Relaxed structures from a DFT study of a C vacancy near the interface of SiO2 on 4H-SiC(11-20)

They can include metastable forms and reference structures, such as a clean host or a free molecule. Learned potentials proposed many of the starting structures, and made any amorphous part.

A periodic cell (C159H8O114Si212, charge -3, net moment 1 μB), relaxed in HSE06:
493
Lattice="10.6618 10.0772 0 -10.6618 10.0772 0 0.455 0.5969 26.1351" pbc="T T T"
C -2.54 12.184 0.532
C -4.206 9.518 0.606
C 6.405 9.524 0.633
Si -7.854 10.241 0.639
C -7.839 12.162 0.598
C 2.879 12.241 0.614
C 8.098 12.19 0.552
Si 4.567 5.214 0.735
C -6.099 7.092 0.672
C -0.743 7.145 0.735
C 4.548 7.101 0.677
Si -4.297 7.62 0.688
Si 6.329 7.627 0.684
Si -2.477 10.261 0.71
Si 8.104 10.291 0.736
Si 4.576 15.282 0.746
Si 1.02 2.648 0.786
C 0.922 4.523 0.794
Si -0.759 5.329 0.817
Si 0.967 7.93 0.828
C -9.576 9.519 0.763
Si 1.051 12.692 0.801
Si -4.312 12.802 0.78
Si 6.325 12.8 0.806
C 0.935 14.608 0.784
C -4.325 14.676 0.832
Si -0.731 15.429 0.806
C -0.606 17.305 0.752
C -4.332 4.591 0.853
Si 2.643 10.351 0.891
Si 1.181 17.751 0.905
Si 0.457 10.041 2.088
Si -1.594 12.771 2.141
Si 0.13 0.172 2.234
Si -1.642 2.725 2.161
C 3.682 4.56 2.242
C 7.276 7.105 2.233
Si -1.608 7.784 2.228
C -6.968 9.621 2.2
C -1.574 9.66 2.201
C 9.017 9.657 2.241
Si -5.178 10.222 2.16
Si 5.451 10.22 2.192
Si -6.955 12.758 2.189
Si 3.717 12.767 2.214
Si -1.614 17.846 2.245
C 0.121 2.051 2.273
C -1.643 4.6 2.302
Si -3.408 5.226 2.336
Si 1.904 5.223 2.267
C -3.399 7.105 2.252
C 1.948 7.077 2.332
Si -6.931 7.717 2.262
Si 3.68 7.723 2.263
C 3.718 9.615 2.286
C -5.19 12.112 2.26
C 0.146 12.08 2.255
C 5.473 12.112 2.29
C 3.695 14.649 2.267
C -1.627 14.687 2.276
Si 1.914 15.232 2.297
Si -3.402 15.295 2.319
C 1.993 17.109 2.381
C -4.274 9.619 3.725
C 6.38 9.613 3.746
Si -7.846 10.247 3.749
Si -2.469 10.264 3.714
C -7.858 12.138 3.741
C -2.51 12.161 3.721
C 8.141 12.156 3.739
Si 1.024 2.694 3.791
C -4.309 4.57 3.835
C 1.027 4.571 3.814
Si -0.74 5.224 3.811
Si 4.578 5.203 3.78
C -6.042 7.106 3.79
C -0.737 7.119 3.785
C 4.611 7.096 3.784
Si -4.272 7.737 3.775
Si 1.054 7.735 3.799
Si 6.376 7.729 3.771
C -9.621 9.606 3.767
C 1.09 9.603 3.83
Si 2.825 10.24 3.795
Si 8.136 10.266 3.775
C 2.811 12.138 3.76
Si 1.014 12.718 3.775
Si -4.29 12.751 3.78
Si 6.36 12.757 3.8
C -4.308 14.643 3.818
C 1.024 14.624 3.824
Si -0.74 15.277 3.807
Si 4.587 15.284 3.8
C -0.736 17.186 3.788
Si 1.045 17.792 3.828
C 0.142 2.057 5.325
Si -1.631 2.694 5.294
C -1.632 4.579 5.339
C 3.697 4.566 5.319
Si -3.406 5.21 5.343
Si 1.923 5.208 5.331
C -3.394 7.104 5.319
C 7.264 7.097 5.313
Si -6.953 7.723 5.312
Si -1.617 7.736 5.308
Si 3.706 7.721 5.315
C -6.957 9.612 5.292
C -1.627 9.624 5.295
C 3.721 9.609 5.336
C 9.034 9.618 5.306
Si -10.513 10.244 5.307
Si -5.173 10.24 5.275
Si 0.159 10.239 5.298
Si 5.482 10.236 5.298
C -5.186 12.132 5.314
C 0.137 12.131 5.333
C 5.473 12.131 5.325
Si -6.963 12.758 5.288
Si -1.63 12.759 5.287
Si 3.692 12.755 5.301
C 3.697 14.648 5.33
C -1.635 14.651 5.333
Si -3.411 15.278 5.333
Si 1.92 15.268 5.338
Si -1.628 17.803 5.316
C 1.934 7.09 5.353
C 1.933 17.169 5.351
Si 4.588 5.2 6.85
C -6.063 7.096 6.845
Si -4.287 7.724 6.842
Si 6.37 7.719 6.842
C -9.624 9.61 6.847
C -4.295 9.611 6.83
C 6.374 9.607 6.839
Si -7.848 10.24 6.831
Si -2.516 10.243 6.827
Si 8.143 10.243 6.839
C -7.853 12.133 6.831
C -2.525 12.137 6.838
C 2.804 12.134 6.845
C 8.139 12.138 6.835
Si -4.299 12.755 6.85
Si 6.359 12.759 6.849
Si 1.032 2.684 6.856
C -4.298 4.572 6.871
C 1.034 4.569 6.871
Si -0.738 5.209 6.86
C -0.734 7.103 6.856
C 4.598 7.092 6.85
Si 1.044 7.725 6.862
C 1.033 9.612 6.863
Si 2.811 10.237 6.851
Si 1.026 12.752 6.862
C -4.3 14.644 6.866
C 1.032 14.644 6.874
Si -0.741 15.276 6.858
Si 4.589 15.277 6.859
C -0.735 17.174 6.852
Si 1.04 17.796 6.866
C 0.139 2.058 8.396
Si -1.636 2.684 8.375
C -1.63 4.573 8.391
C 3.699 4.566 8.389
Si -3.406 5.204 8.394
Si 1.924 5.203 8.398
C -3.398 7.099 8.382
C 1.93 7.097 8.403
C 7.264 7.09 8.376
Si -6.954 7.716 8.372
Si -1.623 7.725 8.383
Si 3.705 7.72 8.378
C -6.963 9.605 8.372
C -1.635 9.613 8.379
C 3.697 9.607 8.394
C 9.031 9.608 8.374
Si -5.186 10.237 8.369
Si 0.144 10.241 8.393
Si 5.472 10.236 8.372
C -5.191 12.131 8.391
C 0.138 12.135 8.414
C 5.468 12.131 8.375
Si -6.968 12.755 8.368
Si -1.635 12.755 8.382
Si 3.688 12.752 8.384
C -1.632 14.644 8.389
C 3.699 14.643 8.395
Si -3.406 15.274 8.39
Si 1.925 15.272 8.403
C 1.933 17.171 8.396
Si -1.625 17.796 8.38
Si 0.143 20.319 8.38
Si 1.023 2.683 9.937
C -4.294 4.569 9.925
C 1.036 4.57 9.939
Si -0.74 5.202 9.919
Si 4.591 5.195 9.921
C -6.06 7.089 9.896
C -0.73 7.097 9.922
C 4.6 7.088 9.903
Si -4.286 7.717 9.912
Si 1.043 7.725 9.932
Si 6.376 7.714 9.905
C -9.636 9.612 9.92
C -4.304 9.608 9.914
C 1.025 9.614 9.94
C 6.36 9.601 9.905
Si -7.86 10.234 9.906
Si -2.524 10.237 9.914
Si 2.805 10.24 9.933
Si 8.131 10.237 9.902
C -7.866 12.126 9.894
C -2.527 12.131 9.927
C 2.801 12.13 9.919
C 8.131 12.132 9.906
Si -4.305 12.75 9.932
Si 6.352 12.756 9.905
C -4.297 14.637 9.927
C 1.038 14.644 9.941
Si -0.734 15.271 9.915
Si 4.589 15.268 9.931
C -0.726 17.168 9.911
Si 1.043 17.796 9.923
Si 1.03 12.753 9.961
Si -1.654 2.679 11.443
C -1.629 4.568 11.45
C -3.374 7.094 11.443
C 7.295 7.074 11.424
Si -6.951 7.702 11.418
Si 3.712 7.712 11.431
C -6.977 9.595 11.446
C 9.02 9.607 11.431
Si -5.21 10.237 11.446
Si 5.454 10.238 11.438
C 5.461 12.129 11.415
Si -6.988 12.745 11.423
C -1.621 14.638 11.446
Si -3.394 15.262 11.449
Si -1.604 17.796 11.441
C 0.117 2.071 11.49
C 3.698 4.548 11.454
Si -3.411 5.194 11.462
Si 1.931 5.203 11.472
C 1.936 7.096 11.464
Si -1.603 7.726 11.457
C -1.64 9.613 11.454
C 3.689 9.599 11.472
Si 0.143 10.255 11.483
C -5.211 12.13 11.476
C 0.142 12.151 11.536
Si 3.678 12.74 11.479
Si -1.632 12.751 11.465
C 3.7 14.632 11.462
Si 1.937 15.273 11.475
C 1.936 17.173 11.453
Si 0.126 20.327 11.451
C -6.012 7.032 12.886
C 4.659 7.012 12.89
Si 6.398 7.703 12.928
C 6.333 9.568 12.944
C -7.929 12.102 12.898
Si 1.013 2.713 13.039
C 1.074 4.609 13.041
Si 4.601 5.141 12.992
Si -0.726 5.217 12.966
C -0.705 7.101 13.004
Si -4.281 7.716 12.951
Si 1.084 7.744 13.014
C -4.349 9.614 12.982
C 1.022 9.619 13.017
Si -7.897 10.223 12.973
Si -2.567 10.212 12.983
Si 8.088 10.204 12.956
Si 2.799 10.278 13.025
C -2.569 12.109 12.992
C 2.823 12.142 13
C 8.09 12.104 12.964
Si -4.323 12.749 13.028
Si 6.327 12.735 12.967
C -4.279 14.63 13.006
C 6.36 14.625 12.998
C 1.076 14.694 13.04
Si 4.574 15.223 13.021
Si -0.705 15.292 12.953
C -0.705 17.178 12.984
Si 1.071 17.817 12.993
C 0.998 19.693 12.987
Si 1.099 12.786 13.102
C 5.364 11.964 14.301
Si -1.701 2.71 14.422
Si -6.82 7.674 14.372
Si 3.868 7.657 14.389
C 8.99 9.543 14.44
Si -7.094 12.66 14.417
Si -1.671 12.797 14.434
C -1.653 4.59 14.474
Si -3.439 5.234 14.514
C -3.419 7.114 14.513
C 7.268 7.135 14.487
C 2.082 7.186 14.532
Si -1.654 7.674 14.523
C -6.953 9.519 14.475
C -1.669 9.535 14.467
C 3.733 9.486 14.488
Si 0.048 10.207 14.508
Si 5.474 10.169 14.517
Si 10.692 10.213 14.481
C -1.623 14.677 14.462
Si -3.372 15.358 14.48
C 2.054 17.3 14.52
Si -1.64 17.765 14.501
C 0.052 2.032 14.561
C 3.721 4.482 14.577
Si 1.986 5.313 14.584
Si -5.222 10.214 14.556
C -5.307 12.11 14.553
C 0.067 12.108 14.607
C 3.68 14.666 14.6
Si 1.973 15.414 14.569
Si 3.728 12.685 14.809
H 8.491 9.921 15.339
H -2.164 9.919 15.366
H 2.629 11.973 15.494
H -7.786 12.144 15.613
O 4.773 7.228 15.722
O -5.913 7.273 15.708
O -4.314 4.821 15.829
O 0.948 5.048 15.808
O -0.973 6.902 15.849
O 3.103 9.422 15.813
O 6.222 9.436 15.797
O -7.607 9.477 15.785
O -4.465 9.468 15.813
O -4.228 15.058 15.841
O 0.949 15.142 15.809
O -0.968 16.998 15.833
O 0.559 19.566 15.843
O 0.345 2.431 15.943
Si -0.66 5.296 15.894
Si -4.385 7.826 15.947
O 0.585 9.453 15.854
O -5.204 12.752 15.857
Si -0.651 15.39 15.892
Si 1.769 18.495 15.942
Si 6.301 7.8 15.956
Si 1.804 8.394 15.958
O -2.222 12.423 15.954
O 8.466 12.389 15.957
O 0.31 12.501 16.006
Si -5.677 14.345 15.973
Si 4.764 14.575 16.139
O 4.525 13.009 16.364
Si -0.955 2.795 16.909
Si -1.001 12.895 16.939
O -1.059 4.408 17.202
O -1.076 14.516 17.202
O 1.61 17.714 17.34
O 4.358 4.599 17.413
O -3.771 7.491 17.411
O 6.922 7.488 17.433
O 1.662 7.627 17.366
O 4.337 15.27 17.553
O -0.884 2.07 18.316
O -1.028 12.185 18.356
Si -3.597 8.142 18.89
Si 7.116 8.13 18.921
Si 1.655 17.903 18.939
Si 1.656 7.894 18.955
O -2.168 8.904 18.968
O 8.541 8.912 18.993
Si -6.138 14.428 18.991
Si 4.46 14.586 19.005
O 5.8 9.036 19.145
O -4.897 9.081 19.103
O -7.45 8.122 19.219
O 3.748 13.165 19.211
O 3.176 8.304 19.277
O 0.491 8.962 19.297
O 0.546 19.017 19.336
O -6.693 12.979 19.352
O 6.021 14.412 19.359
O -4.582 14.478 19.389
O -6.956 10.505 19.618
O 3.921 10.676 19.619
O 3.711 5.446 19.831
O 1.346 16.587 19.841
Si -1.318 2.172 19.864
O 1.376 6.578 19.861
Si -6.324 9.067 19.853
Si 4.377 9.176 19.886
Si -1.395 12.23 19.924
Si -0.944 9.234 19.992
O 7.797 12.637 19.998
Si -0.892 19.335 20.009
O -3.611 7.101 20.107
O 3.755 15.562 20.064
O 7.167 7.108 20.163
Si 3.294 12.004 20.209
O -2.934 12.618 20.157
O 1.704 2.042 20.27
Si -7.37 11.874 20.279
O 1.683 12.062 20.282
O -1.086 10.76 20.464
O 9.641 10.795 20.451
Si 6.868 13.806 20.586
O -0.486 3.26 20.715
Si -3.837 13.838 20.676
Si 2.458 5.801 20.79
O -0.517 13.285 20.764
Si 2.39 15.857 20.857
Si 0.994 3.052 21.311
O -2.973 4.929 21.266
Si 0.972 13.069 21.334
O 1.759 4.472 21.37
O -1.032 8.402 21.359
O -6.132 8.669 21.404
O 4.526 8.783 21.443
O 1.695 14.513 21.396
O -3.005 15.005 21.391
O -0.979 18.562 21.411
Si -3.622 6.373 21.548
Si -3.536 16.505 21.63
O -6.951 11.865 21.832
O 3.715 12.084 21.768
O 5.931 13.268 21.751
O -4.908 13.358 21.757
O 3.011 6.698 22.018
O -5.137 6.35 22.129
O 2.876 16.792 22.097
O 5.623 6.53 22.227
Si -6.34 7.403 22.398
Si 4.351 7.52 22.445
O -2.73 7.058 22.686
Si -5.675 12.313 22.7
Si 5.01 12.352 22.678
O -2.555 17.127 22.744
O 1.026 2.373 22.782
Si -1.779 8.348 22.79
O 1.018 12.396 22.807
Si -1.702 18.489 22.849
O 5.818 11.014 23.036
O -4.753 11.055 23.021
O -2.697 9.628 23.098
O 7.935 9.611 23.164
O -6.263 7.931 23.914
O -0.69 8.14 23.945
O -2.57 12.132 23.945
O -0.655 3.727 24.047
O 4.284 8.063 23.956
Si -3.452 10.772 23.951
Si 7.118 10.755 23.969
O 8.012 12.106 23.993
O 4.585 13.083 24.035
O -0.542 18.407 23.975
O -6.153 13.009 24.055
O -0.577 13.839 24.123
Si 0.847 3.157 24.187
Si 0.899 13.19 24.211
O 2.209 4.047 24.366
O 2.251 14.096 24.366
O -3.097 4.556 24.46
O -3.037 14.644 24.465
Si -2.043 3.306 24.793
Si -1.99 13.384 24.796
Si 3.623 3.693 25.153
Si 3.674 13.784 25.16
Si -6.692 8.363 25.403
Si -0.439 8.858 25.374
O 6.417 10.445 25.421
O -4.165 10.466 25.395
Si -0.363 19.07 25.434
O 4.323 5.106 25.548
O -3.204 7.385 25.499
O 7.449 7.415 25.491
Si 3.839 8.397 25.49
O -6.786 9.999 25.499
O -1.489 10.116 25.476
O 4.324 15.236 25.54
Si -2.884 15.874 25.54
O 0.766 2.462 25.646
Si -2.896 5.766 25.551
O 0.986 9.538 25.552
O 9.143 10.12 25.55
O 0.965 20.041 25.558
O -1.3 5.526 25.725
O 3.609 10.01 25.74
O 0.845 12.459 25.65
H -4.635 12.972 25.748
O -1.275 15.744 25.702
O 2.481 17.836 25.719
H 6.012 12.957 25.775
O 2.457 7.668 25.86
H 1.88 5.556 26.064
H 1.916 15.607 26.052

A periodic cell (C159H8O114Si212, charge -4), relaxed in HSE06:
493
Lattice="10.6618 10.0772 0 -10.6618 10.0772 0 0.455 0.5969 26.1351" pbc="T T T"
C -2.541 12.186 0.532
C -4.206 9.521 0.607
C 6.405 9.526 0.635
Si -7.854 10.245 0.641
C -7.839 12.165 0.597
C 2.882 12.245 0.61
C 8.098 12.193 0.551
Si 4.567 5.218 0.737
C -6.099 7.096 0.672
C -0.743 7.148 0.735
C 4.548 7.104 0.676
Si -4.297 7.623 0.689
Si 6.329 7.629 0.685
Si -2.477 10.262 0.711
Si 8.104 10.293 0.736
Si 4.576 15.286 0.746
Si 1.021 2.651 0.786
C 0.921 4.527 0.794
Si -0.759 5.332 0.817
Si 0.967 7.934 0.826
C -9.576 9.522 0.763
Si 1.053 12.693 0.799
Si -4.312 12.804 0.78
Si 6.324 12.803 0.806
C 0.935 14.61 0.783
C -4.325 14.679 0.833
Si -0.731 15.431 0.806
C -0.605 17.308 0.75
C -4.332 4.594 0.852
Si 2.643 10.355 0.891
Si 1.181 17.754 0.905
Si 0.459 10.044 2.086
Si -1.594 12.773 2.141
Si 0.13 0.174 2.235
Si -1.642 2.728 2.162
C 3.681 4.563 2.242
C 7.276 7.107 2.232
Si -1.607 7.787 2.229
C -6.968 9.624 2.2
C -1.575 9.662 2.201
C 9.017 9.659 2.24
Si -5.178 10.225 2.162
Si 5.451 10.222 2.194
Si -6.955 12.761 2.19
Si 3.717 12.77 2.213
Si -1.614 17.848 2.245
C 0.121 2.054 2.271
C -1.643 4.603 2.301
Si -3.408 5.229 2.336
Si 1.903 5.226 2.268
C -3.399 7.108 2.251
C 1.947 7.08 2.33
Si -6.931 7.719 2.263
Si 3.68 7.726 2.264
C 3.719 9.618 2.285
C -5.19 12.114 2.26
C 0.146 12.082 2.253
C 5.474 12.114 2.287
C -1.627 14.689 2.275
C 3.696 14.652 2.265
Si 1.913 15.233 2.297
Si -3.402 15.298 2.32
C 1.993 17.111 2.379
C -4.274 9.621 3.724
C 6.38 9.614 3.745
Si -2.469 10.266 3.716
C -7.858 12.14 3.74
C -2.51 12.162 3.72
C 8.142 12.158 3.736
Si 1.024 2.696 3.792
C -4.309 4.572 3.833
C 1.027 4.573 3.813
Si -0.74 5.226 3.813
Si 4.577 5.205 3.781
C -6.042 7.108 3.789
C -0.737 7.121 3.784
C 4.611 7.098 3.783
Si -4.271 7.739 3.776
Si 1.055 7.736 3.8
Si 6.376 7.731 3.772
C -9.621 9.608 3.765
C 1.09 9.605 3.828
Si -7.846 10.249 3.75
Si 2.826 10.242 3.796
Si 8.136 10.268 3.776
C 2.811 12.139 3.756
Si 1.014 12.72 3.775
Si -4.29 12.753 3.781
Si 6.36 12.758 3.799
C -4.308 14.645 3.817
C 1.024 14.625 3.822
Si -0.74 15.279 3.808
Si 4.586 15.286 3.801
C -0.736 17.187 3.786
Si 1.045 17.794 3.829
C 0.143 2.059 5.322
Si -1.632 2.695 5.294
C -1.632 4.581 5.338
C 3.696 4.568 5.318
Si -3.406 5.211 5.344
Si 1.923 5.21 5.333
C -3.394 7.106 5.317
C 7.263 7.098 5.311
Si -6.953 7.724 5.314
Si -1.617 7.738 5.309
Si 3.706 7.723 5.317
C -6.958 9.614 5.291
C -1.627 9.625 5.294
C 3.721 9.61 5.335
C 9.034 9.619 5.304
Si -10.513 10.245 5.308
Si -5.173 10.241 5.277
Si 0.16 10.24 5.3
Si 5.482 10.238 5.3
C -5.186 12.133 5.313
C 0.136 12.132 5.331
C 5.473 12.133 5.319
Si -6.964 12.76 5.289
Si -1.631 12.76 5.288
Si 3.692 12.756 5.301
C 3.696 14.65 5.328
C -1.636 14.652 5.332
Si -3.411 15.279 5.335
Si 1.92 15.269 5.339
C 1.933 17.17 5.35
Si -1.628 17.804 5.317
C 1.934 7.092 5.352
C -6.063 7.097 6.842
C 4.598 7.094 6.85
Si -4.287 7.724 6.844
Si 6.37 7.721 6.844
C -9.625 9.61 6.845
C -4.295 9.612 6.828
C 6.373 9.608 6.837
Si -7.848 10.241 6.832
Si -2.515 10.244 6.829
Si 8.142 10.244 6.84
C -7.854 12.134 6.828
C -2.526 12.138 6.836
C 2.803 12.135 6.84
C 8.139 12.139 6.831
Si 6.358 12.759 6.846
Si 1.031 2.685 6.857
C -4.297 4.573 6.867
C 1.034 4.57 6.869
Si -0.739 5.21 6.862
Si 4.587 5.202 6.852
C -0.734 7.104 6.854
Si 1.044 7.726 6.864
C 1.033 9.613 6.862
Si 2.812 10.239 6.855
Si -4.3 12.756 6.851
Si 1.026 12.752 6.863
C -4.301 14.645 6.864
C 1.031 14.645 6.872
Si -0.742 15.276 6.859
Si 4.589 15.277 6.861
C -0.736 17.175 6.85
Si 1.04 17.796 6.868
C 0.139 2.058 8.392
Si -1.638 2.684 8.376
C -1.63 4.573 8.389
C 3.697 4.566 8.387
Si -3.407 5.204 8.396
Si 1.923 5.205 8.4
C -3.398 7.1 8.379
C 1.93 7.098 8.403
C 7.262 7.091 8.375
Si -6.954 7.715 8.373
Si -1.623 7.724 8.385
Si 3.705 7.722 8.382
C -6.963 9.606 8.37
C -1.635 9.613 8.378
C 3.697 9.609 8.395
C 9.031 9.608 8.371
Si -5.187 10.236 8.37
Si 0.146 10.242 8.397
Si 5.473 10.239 8.377
C -5.193 12.13 8.388
C 0.137 12.135 8.411
C 5.469 12.132 8.362
Si -6.97 12.756 8.368
Si -1.636 12.754 8.383
Si 3.689 12.751 8.384
C -1.634 14.644 8.388
C 3.699 14.644 8.392
Si -3.407 15.275 8.392
Si 1.925 15.271 8.404
C 1.932 17.171 8.394
Si -1.627 17.796 8.382
Si 0.141 20.319 8.381
Si 1.02 2.682 9.937
C -4.294 4.571 9.919
C 1.034 4.57 9.938
Si -0.744 5.2 9.924
Si 4.589 5.197 9.923
C -6.06 7.088 9.893
C -0.73 7.096 9.921
C 4.599 7.089 9.903
Si -4.286 7.714 9.913
Si 1.043 7.727 9.935
Si 6.374 7.719 9.908
C -9.636 9.611 9.917
C -4.304 9.607 9.912
C 1.027 9.615 9.94
C 6.358 9.603 9.906
Si -7.861 10.233 9.906
Si -2.524 10.236 9.916
Si 2.81 10.243 9.944
Si 8.128 10.238 9.904
C -7.867 12.126 9.891
C -2.532 12.13 9.923
C 2.801 12.131 9.912
C 8.129 12.132 9.898
Si -4.308 12.75 9.932
Si 6.347 12.755 9.903
C -4.299 14.636 9.925
C 1.036 14.643 9.939
Si -0.734 15.27 9.916
Si 4.589 15.265 9.934
C -0.727 17.166 9.908
Si 1.042 17.795 9.924
Si 1.032 12.751 9.963
Si -1.665 2.673 11.447
C -1.633 4.564 11.449
C -3.375 7.09 11.441
C 7.294 7.071 11.421
Si -6.952 7.699 11.417
Si 3.713 7.72 11.437
C -6.978 9.594 11.444
C 9.021 9.604 11.427
Si -5.211 10.235 11.446
C 5.465 12.137 11.394
Si -6.991 12.745 11.423
C -1.623 14.636 11.443
Si -3.395 15.263 11.449
C 1.935 17.172 11.45
Si -1.607 17.797 11.44
C 0.114 2.07 11.484
C 3.695 4.547 11.454
Si -3.42 5.183 11.471
Si 1.928 5.204 11.474
C 1.937 7.096 11.463
Si -1.605 7.722 11.459
C -1.64 9.611 11.453
C 3.692 9.602 11.479
Si 0.147 10.256 11.488
Si 5.458 10.253 11.457
C -5.213 12.128 11.474
C 0.133 12.15 11.529
Si -1.634 12.749 11.462
Si 3.682 12.735 11.486
C 3.699 14.633 11.459
Si 1.939 15.269 11.476
Si 0.122 20.326 11.45
C -6.014 7.031 12.881
C 4.66 7.012 12.89
Si 6.4 7.711 12.93
C 6.343 9.561 12.946
C -7.935 12.101 12.895
Si 1.003 2.711 13.037
C 1.068 4.607 13.04
Si 4.6 5.145 12.992
Si -0.737 5.21 12.971
C -0.706 7.096 13.005
Si -4.283 7.71 12.95
Si 1.085 7.746 13.016
C -4.349 9.611 12.98
C 1.027 9.62 13.017
Si -7.901 10.221 12.972
Si -2.567 10.208 12.983
Si 8.081 10.202 12.956
Si 2.816 10.297 13.045
C -2.57 12.107 12.99
C 2.809 12.146 12.982
C 8.086 12.096 12.954
Si -4.324 12.748 13.028
Si 6.288 12.691 13.013
C -4.281 14.627 13.003
C 6.354 14.613 12.995
C 1.074 14.693 13.036
Si 4.576 15.214 13.024
Si -0.704 15.289 12.95
C -0.707 17.175 12.981
Si 1.068 17.814 12.992
C 0.995 19.691 12.985
Si 1.109 12.782 13.095
Si -1.728 2.694 14.428
Si -6.823 7.67 14.366
Si 3.875 7.67 14.391
C 8.99 9.537 14.439
C 5.425 11.976 14.36
Si -7.098 12.658 14.413
Si -1.666 12.793 14.43
C -1.666 4.58 14.479
Si -3.463 5.215 14.519
C -3.423 7.107 14.511
C 7.269 7.125 14.485
C 2.085 7.185 14.53
Si -1.659 7.667 14.521
C -6.956 9.516 14.471
C -1.668 9.53 14.467
C 3.748 9.49 14.502
Si 0.052 10.204 14.504
Si 5.487 10.239 14.524
Si 10.686 10.213 14.48
C -1.622 14.672 14.458
Si -3.371 15.354 14.477
C 2.051 17.296 14.518
Si -1.644 17.763 14.499
C 0.043 2.031 14.557
C 3.718 4.479 14.573
Si 1.983 5.315 14.58
Si -5.224 10.211 14.552
C -5.311 12.107 14.55
C 0.069 12.104 14.601
C 3.686 14.673 14.603
Si 1.981 15.401 14.566
Si 3.816 12.662 14.877
H 8.481 9.917 15.332
H -2.162 9.915 15.365
H 2.705 11.88 15.466
H -7.789 12.139 15.608
O 4.775 7.203 15.717
O -5.917 7.282 15.705
O -4.339 4.838 15.846
O 0.944 5.05 15.803
O 3.115 9.399 15.834
O 6.223 9.419 15.794
O -7.609 9.475 15.782
O -4.465 9.468 15.811
O -4.223 15.04 15.838
O 0.951 15.14 15.805
O -0.966 16.994 15.83
O 0.561 19.567 15.843
O 0.36 2.432 15.934
Si -0.667 5.291 15.891
O -0.979 6.898 15.85
Si -4.386 7.823 15.94
Si 6.296 7.802 15.948
O 0.589 9.45 15.851
O -5.216 12.746 15.857
Si -0.648 15.387 15.886
Si 1.767 18.493 15.935
Si 1.809 8.39 15.956
O -2.217 12.42 15.953
O 8.483 12.376 15.978
O 0.317 12.497 16.002
Si -5.679 14.344 15.965
Si 4.731 14.618 16.167
O 4.386 13.098 16.491
Si -0.934 2.793 16.906
Si -0.992 12.893 16.931
O -1.047 4.406 17.207
O -1.071 14.513 17.199
O 1.607 17.716 17.339
O 4.357 4.598 17.409
O -3.773 7.496 17.409
O 6.916 7.471 17.432
O 1.653 7.625 17.369
O 4.349 15.367 17.581
O -0.843 2.075 18.32
O -1.021 12.185 18.353
Si -3.605 8.144 18.886
Si 7.111 8.128 18.907
Si 1.647 17.907 18.935
Si 1.646 7.911 18.951
O -2.18 8.912 18.973
O 8.533 8.917 18.988
Si -6.141 14.441 18.985
Si 4.455 14.624 19.002
O 5.795 9.032 19.142
O -4.903 9.084 19.104
O -7.462 8.139 19.222
O 3.725 13.214 19.239
O 3.158 8.346 19.281
O 0.478 8.976 19.293
O 0.536 19.02 19.335
O -6.691 12.995 19.364
O 6.014 14.421 19.358
O -4.587 14.496 19.393
O -6.949 10.518 19.625
O 3.954 10.711 19.624
O 3.704 5.463 19.821
O 1.345 16.595 19.846
Si -1.31 2.179 19.855
O 1.373 6.6 19.868
Si -6.328 9.073 19.853
Si 4.377 9.198 19.881
Si -1.394 12.238 19.916
Si -0.954 9.245 19.99
O 7.806 12.653 19.974
Si -0.902 19.342 20.003
O -3.618 7.106 20.108
O -2.932 12.635 20.145
O 3.766 15.594 20.085
O 7.172 7.114 20.16
Si 3.298 12.027 20.211
O 1.706 2.05 20.272
Si -7.368 11.885 20.283
O 1.684 12.058 20.286
O -1.1 10.769 20.467
O 9.632 10.801 20.45
Si 6.869 13.809 20.573
O -0.487 3.264 20.723
Si -3.837 13.849 20.673
Si 2.455 5.815 20.785
O -0.515 13.291 20.759
Si 2.391 15.867 20.863
Si 0.995 3.062 21.311
O -2.979 4.931 21.266
Si 0.974 13.073 21.329
O 1.759 4.484 21.366
O -1.035 8.411 21.36
O -6.137 8.672 21.405
O 4.52 8.797 21.44
O 1.697 14.518 21.394
O -3.007 15.013 21.395
O -0.985 18.571 21.409
Si -3.627 6.375 21.546
Si -3.536 16.515 21.625
O 5.944 13.252 21.74
O -6.953 11.874 21.838
O 3.708 12.099 21.777
O -4.903 13.359 21.755
O 3.013 6.705 22.018
O -5.138 6.356 22.137
O 2.867 16.8 22.112
O 5.623 6.543 22.223
Si -6.344 7.408 22.4
Si 4.351 7.533 22.44
O -2.73 7.059 22.682
Si -5.674 12.32 22.7
Si 5.011 12.358 22.676
O -2.556 17.133 22.745
O 1.031 2.383 22.782
Si -1.783 8.351 22.789
O 1.014 12.402 22.805
Si -1.705 18.495 22.847
O 5.81 11.016 23.044
O -4.754 11.06 23.025
O -2.702 9.629 23.101
O 7.931 9.616 23.166
O -6.262 7.94 23.915
O -0.694 8.142 23.944
O -2.569 12.135 23.946
O -0.655 3.729 24.048
O 4.285 8.071 23.954
Si -3.453 10.776 23.953
Si 7.113 10.759 23.971
O 8.008 12.11 23.993
O 4.596 13.1 24.031
O -0.544 18.414 23.973
O -6.15 13.02 24.055
O -0.577 13.843 24.126
Si 0.848 3.162 24.188
Si 0.899 13.194 24.209
O 2.21 4.054 24.367
O 2.253 14.097 24.363
O -3.096 4.56 24.459
O -3.037 14.646 24.465
Si -2.044 3.308 24.794
Si -1.989 13.386 24.797
Si 3.624 3.698 25.154
Si 3.677 13.789 25.157
Si -6.691 8.367 25.404
Si -0.44 8.86 25.372
O 6.416 10.448 25.424
O -4.166 10.47 25.397
Si -0.363 19.074 25.434
O 4.323 5.111 25.548
O -3.204 7.388 25.498
O 7.448 7.418 25.491
Si 3.84 8.401 25.489
O 0.986 9.537 25.544
O -6.786 10.004 25.5
O -1.489 10.119 25.476
O 4.322 15.243 25.539
Si -2.884 15.877 25.541
O 0.768 2.466 25.645
Si -2.896 5.77 25.55
O 9.143 10.124 25.55
O 0.847 12.46 25.647
O 0.965 20.045 25.557
O -1.3 5.53 25.724
O 3.608 10.013 25.739
H -4.635 12.976 25.748
O -1.275 15.748 25.702
O 2.481 17.84 25.718
H 6.014 12.963 25.772
O 2.458 7.67 25.859
H 1.88 5.56 26.065
H 1.916 15.61 26.051
